Relaxed structures from a DFT study of CH3NCCH2 adsorbed on Ru(10-11)

They can include metastable forms and reference structures, such as a clean host or a free molecule. Learned potentials proposed many of the starting structures, and made any amorphous part.

A slab (C3H5NRu56), relaxed in rev-vdW-DF2 with the first 28 atoms held:
65
Lattice="9.7555 0 0 -4.8777 9.4871 0 0 0 22.5" pbc="T T F"
Ru 3.493 0 6
Ru 8.371 1.355 6
Ru 3.493 2.711 6
Ru -1.385 4.066 6
Ru 3.493 5.421 6
Ru -1.385 6.777 6
Ru 3.493 8.132 6
Ru 0.866 0 6.343
Ru 5.743 1.355 6.343
Ru 0.866 2.711 6.343
Ru 5.744 4.066 6.343
Ru 0.866 5.421 6.343
Ru 5.744 6.777 6.343
Ru 0.866 8.132 6.343
Ru 7.241 0 8.058
Ru 2.363 1.355 8.058
Ru 7.241 2.711 8.058
Ru 2.363 4.066 8.058
Ru -2.515 5.421 8.058
Ru 2.363 6.777 8.058
Ru -2.515 8.132 8.058
Ru 4.614 0 8.401
Ru -0.264 1.355 8.401
Ru 4.614 2.711 8.401
Ru -0.264 4.066 8.401
Ru 4.614 5.421 8.401
Ru -0.264 6.777 8.401
Ru 4.614 8.132 8.401
Ru 6.107 1.361 10.149
Ru 6.09 6.793 10.106
Ru -3.666 9.482 10.11
Ru 1.216 2.711 10.153
Ru 6.097 4.082 10.153
Ru 1.223 5.426 10.152
Ru 1.225 8.139 10.162
Ru 8.348 0.007 10.478
Ru 3.484 1.343 10.508
Ru 8.345 2.714 10.486
Ru 3.466 4.072 10.481
Ru -1.404 5.436 10.493
Ru 3.463 6.779 10.48
Ru -1.406 8.141 10.488
Ru 0.159 1.347 12.142
Ru 5.008 2.737 12.133
Ru 0.135 4.057 12.146
Ru 5.031 5.433 12.144
Ru 5.037 8.142 12.133
Ru 5.035 0.019 12.213
Ru 0.119 6.787 12.189
Ru 7.26 1.391 12.434
Ru 2.337 2.727 12.423
Ru 7.22 4.055 12.426
Ru 2.357 5.414 12.425
Ru 2.416 8.117 12.437
Ru 2.359 0.018 12.526
Ru -2.56 6.751 12.519
C -1.069 8.719 13.782
N -1.059 7.309 13.853
C 4.789 0.037 14.43
H 4.539 1.053 14.736
H 0.697 9.04 15.023
H -0.984 5.592 15.057
C -0.931 6.68 15.177
H 0.037 6.94 15.634
H -1.746 7.025 15.833

A slab (C3H5NRu56), relaxed in rev-vdW-DF2 with the first 28 atoms held:
65
Lattice="9.7555 0 0 -4.8777 9.4871 0 0 0 22.5" pbc="T T F"
Ru 3.493 0 6
Ru 8.371 1.355 6
Ru 3.493 2.711 6
Ru -1.385 4.066 6
Ru 3.493 5.421 6
Ru -1.385 6.777 6
Ru 3.493 8.132 6
Ru 0.866 0 6.343
Ru 5.743 1.355 6.343
Ru 0.866 2.711 6.343
Ru 5.744 4.066 6.343
Ru 0.866 5.421 6.343
Ru 5.744 6.777 6.343
Ru 0.866 8.132 6.343
Ru 7.241 0 8.058
Ru 2.363 1.355 8.058
Ru 7.241 2.711 8.058
Ru 2.363 4.066 8.058
Ru -2.515 5.421 8.058
Ru 2.363 6.777 8.058
Ru -2.515 8.132 8.058
Ru 4.614 0 8.401
Ru -0.264 1.355 8.401
Ru 4.614 2.711 8.401
Ru -0.264 4.066 8.401
Ru 4.614 5.421 8.401
Ru -0.264 6.777 8.401
Ru 4.614 8.132 8.401
Ru 1.231 5.435 10.144
Ru 6.092 6.782 10.148
Ru -3.635 9.481 10.115
Ru 6.11 1.366 10.162
Ru 1.225 2.71 10.162
Ru 6.11 4.066 10.159
Ru 1.216 8.141 10.153
Ru 8.352 0.011 10.48
Ru 3.463 1.359 10.486
Ru 8.354 2.717 10.478
Ru 3.47 4.077 10.477
Ru -1.39 5.409 10.495
Ru 3.469 6.781 10.488
Ru -1.401 8.131 10.487
Ru 5.017 0.009 12.145
Ru 4.989 2.717 12.127
Ru 5.032 5.418 12.136
Ru 0.131 6.798 12.14
Ru 5.013 8.138 12.14
Ru 0.108 1.359 12.174
Ru 0.169 4.079 12.192
Ru 2.384 5.487 12.43
Ru -2.537 6.788 12.42
Ru 2.345 8.145 12.427
Ru -2.541 9.486 12.416
Ru 7.21 1.303 12.514
Ru 2.401 2.702 12.469
Ru 7.231 4.138 12.509
C -0.45 2.627 13.666
N 7.921 2.715 13.895
C 0.581 3.437 14.253
H 1.543 2.924 14.502
H 0.362 4.236 14.974
H 6.35 2.797 15.289
C 7.446 2.773 15.289
H 7.796 1.882 15.835
H 7.83 3.677 15.787

A slab (C3H5NRu56), relaxed in rev-vdW-DF2 with the first 28 atoms held:
65
Lattice="9.7555 0 0 -4.8777 9.4871 0 0 0 22.5" pbc="T T F"
Ru 3.493 0 6
Ru 8.371 1.355 6
Ru 3.493 2.711 6
Ru -1.385 4.066 6
Ru 3.493 5.421 6
Ru -1.385 6.777 6
Ru 3.493 8.132 6
Ru 0.866 0 6.343
Ru 5.743 1.355 6.343
Ru 0.866 2.711 6.343
Ru 5.744 4.066 6.343
Ru 0.866 5.421 6.343
Ru 5.744 6.777 6.343
Ru 0.866 8.132 6.343
Ru 7.241 0 8.058
Ru 2.363 1.355 8.058
Ru 7.241 2.711 8.058
Ru 2.363 4.066 8.058
Ru -2.515 5.421 8.058
Ru 2.363 6.777 8.058
Ru -2.515 8.132 8.058
Ru 4.614 0 8.401
Ru -0.264 1.355 8.401
Ru 4.614 2.711 8.401
Ru -0.264 4.066 8.401
Ru 4.614 5.421 8.401
Ru -0.264 6.777 8.401
Ru 4.614 8.132 8.401
Ru 6.118 1.376 10.114
Ru 1.233 5.421 10.142
Ru 1.233 0 10.162
Ru 1.213 2.714 10.151
Ru 6.097 4.075 10.15
Ru 6.108 6.787 10.156
Ru 1.227 8.144 10.163
Ru 8.341 0.006 10.486
Ru 3.473 1.354 10.48
Ru 8.352 2.72 10.487
Ru 3.471 4.07 10.487
Ru -1.39 5.444 10.494
Ru 3.467 6.774 10.476
Ru -1.401 8.132 10.479
Ru 0.133 1.355 12.145
Ru 5.011 2.723 12.143
Ru 0.133 4.059 12.137
Ru 5.038 5.435 12.135
Ru 4.99 8.135 12.127
Ru 4.985 0.009 12.173
Ru 0.169 6.778 12.191
Ru 7.21 1.371 12.416
Ru 2.344 2.705 12.424
Ru 7.221 4.062 12.427
Ru 2.388 5.367 12.428
Ru 2.33 0.069 12.518
Ru -2.526 6.724 12.506
Ru 2.402 8.149 12.474
C -0.449 8.225 13.662
N -1.832 8.141 13.896
C 0.588 7.424 14.251
H 1.545 7.948 14.502
H 0.374 6.623 14.97
H -3.4 8.078 15.293
C -2.304 8.1 15.291
H -1.922 7.198 15.795
H -1.949 8.994 15.828

A slab (C3H5NRu56), relaxed in rev-vdW-DF2 with the first 28 atoms held:
65
Lattice="9.7555 0 0 -4.8777 9.4871 0 0 0 22.5" pbc="T T F"
Ru 3.493 0 6
Ru 8.371 1.355 6
Ru 3.493 2.711 6
Ru -1.385 4.066 6
Ru 3.493 5.421 6
Ru -1.385 6.777 6
Ru 3.493 8.132 6
Ru 0.866 0 6.343
Ru 5.743 1.355 6.343
Ru 0.866 2.711 6.343
Ru 5.744 4.066 6.343
Ru 0.866 5.421 6.343
Ru 5.744 6.777 6.343
Ru 0.866 8.132 6.343
Ru 7.241 0 8.058
Ru 2.363 1.355 8.058
Ru 7.241 2.711 8.058
Ru 2.363 4.066 8.058
Ru -2.515 5.421 8.058
Ru 2.363 6.777 8.058
Ru -2.515 8.132 8.058
Ru 4.614 0 8.401
Ru -0.264 1.355 8.401
Ru 4.614 2.711 8.401
Ru -0.264 4.066 8.401
Ru 4.614 5.421 8.401
Ru -0.264 6.777 8.401
Ru 4.614 8.132 8.401
Ru 1.237 2.71 10.122
Ru 6.09 4.081 10.111
Ru 6.096 6.776 10.113
Ru 1.23 8.142 10.142
Ru 6.096 1.376 10.157
Ru 1.236 5.428 10.164
Ru -3.658 9.486 10.15
Ru 8.343 0.012 10.485
Ru 3.474 1.352 10.48
Ru -1.399 2.743 10.512
Ru 3.473 4.07 10.478
Ru -1.406 5.421 10.493
Ru 3.476 6.789 10.479
Ru -1.394 8.126 10.495
Ru 5.014 0.022 12.142
Ru 0.135 1.346 12.14
Ru 5 2.719 12.146
Ru 5.053 5.423 12.134
Ru 5.041 8.129 12.143
Ru 0.135 4.106 12.221
Ru 0.127 6.784 12.186
Ru 2.343 0.025 12.426
Ru 7.222 1.339 12.429
Ru 2.335 2.716 12.415
Ru 2.418 5.434 12.442
Ru 2.356 8.139 12.421
Ru 7.229 4.028 12.536
Ru -2.532 6.812 12.528
C -0.976 4.834 13.794
N -0.997 6.246 13.858
C -1.763 3.989 14.626
H -1.4 2.991 14.871
H -0.818 7.966 15.046
C -0.879 6.88 15.18
H 7.296 4.431 15.35
H 0.036 6.519 15.678
H -1.751 6.637 15.807

A slab (C3H5NRu56), relaxed in rev-vdW-DF2 with the first 28 atoms held:
65
Lattice="9.7555 0 0 -4.8777 9.4871 0 0 0 22.5" pbc="T T F"
Ru 3.493 0 6
Ru 8.371 1.355 6
Ru 3.493 2.711 6
Ru -1.385 4.066 6
Ru 3.493 5.421 6
Ru -1.385 6.777 6
Ru 3.493 8.132 6
Ru 0.866 0 6.343
Ru 5.743 1.355 6.343
Ru 0.866 2.711 6.343
Ru 5.744 4.066 6.343
Ru 0.866 5.421 6.343
Ru 5.744 6.777 6.343
Ru 0.866 8.132 6.343
Ru 7.241 0 8.058
Ru 2.363 1.355 8.058
Ru 7.241 2.711 8.058
Ru 2.363 4.066 8.058
Ru -2.515 5.421 8.058
Ru 2.363 6.777 8.058
Ru -2.515 8.132 8.058
Ru 4.614 0 8.401
Ru -0.264 1.355 8.401
Ru 4.614 2.711 8.401
Ru -0.264 4.066 8.401
Ru 4.614 5.421 8.401
Ru -0.264 6.777 8.401
Ru 4.614 8.132 8.401
Ru 1.215 0.012 10.149
Ru 6.128 1.346 10.107
Ru 6.111 6.795 10.14
Ru 1.214 8.135 10.148
Ru 1.222 2.723 10.156
Ru 6.105 4.061 10.157
Ru 1.22 5.423 10.153
Ru 3.471 1.376 10.485
Ru 8.34 2.711 10.476
Ru 3.458 4.082 10.481
Ru -1.411 5.423 10.492
Ru 3.489 6.765 10.5
Ru -1.406 8.145 10.487
Ru 3.478 9.482 10.49
Ru 5.015 0.004 12.138
Ru 0.12 1.368 12.145
Ru 0.078 4.073 12.146
Ru 0.164 6.765 12.141
Ru 5.005 8.16 12.141
Ru 4.991 2.682 12.16
Ru 5.047 5.478 12.165
Ru 2.344 0.024 12.422
Ru 7.221 1.346 12.419
Ru -2.484 6.874 12.421
Ru 2.34 8.141 12.426
Ru 2.317 2.701 12.465
Ru 7.229 4.082 12.536
Ru 2.359 5.44 12.514
C 4.614 3.949 13.676
N 5.75 4.659 13.993
C 3.231 4.137 14.124
H 2.729 3.17 14.447
H 3.012 4.86 14.932
H -2.997 6.079 15.169
C 5.921 5.374 15.262
H 5.01 5.934 15.524
H 6.15 4.646 16.057
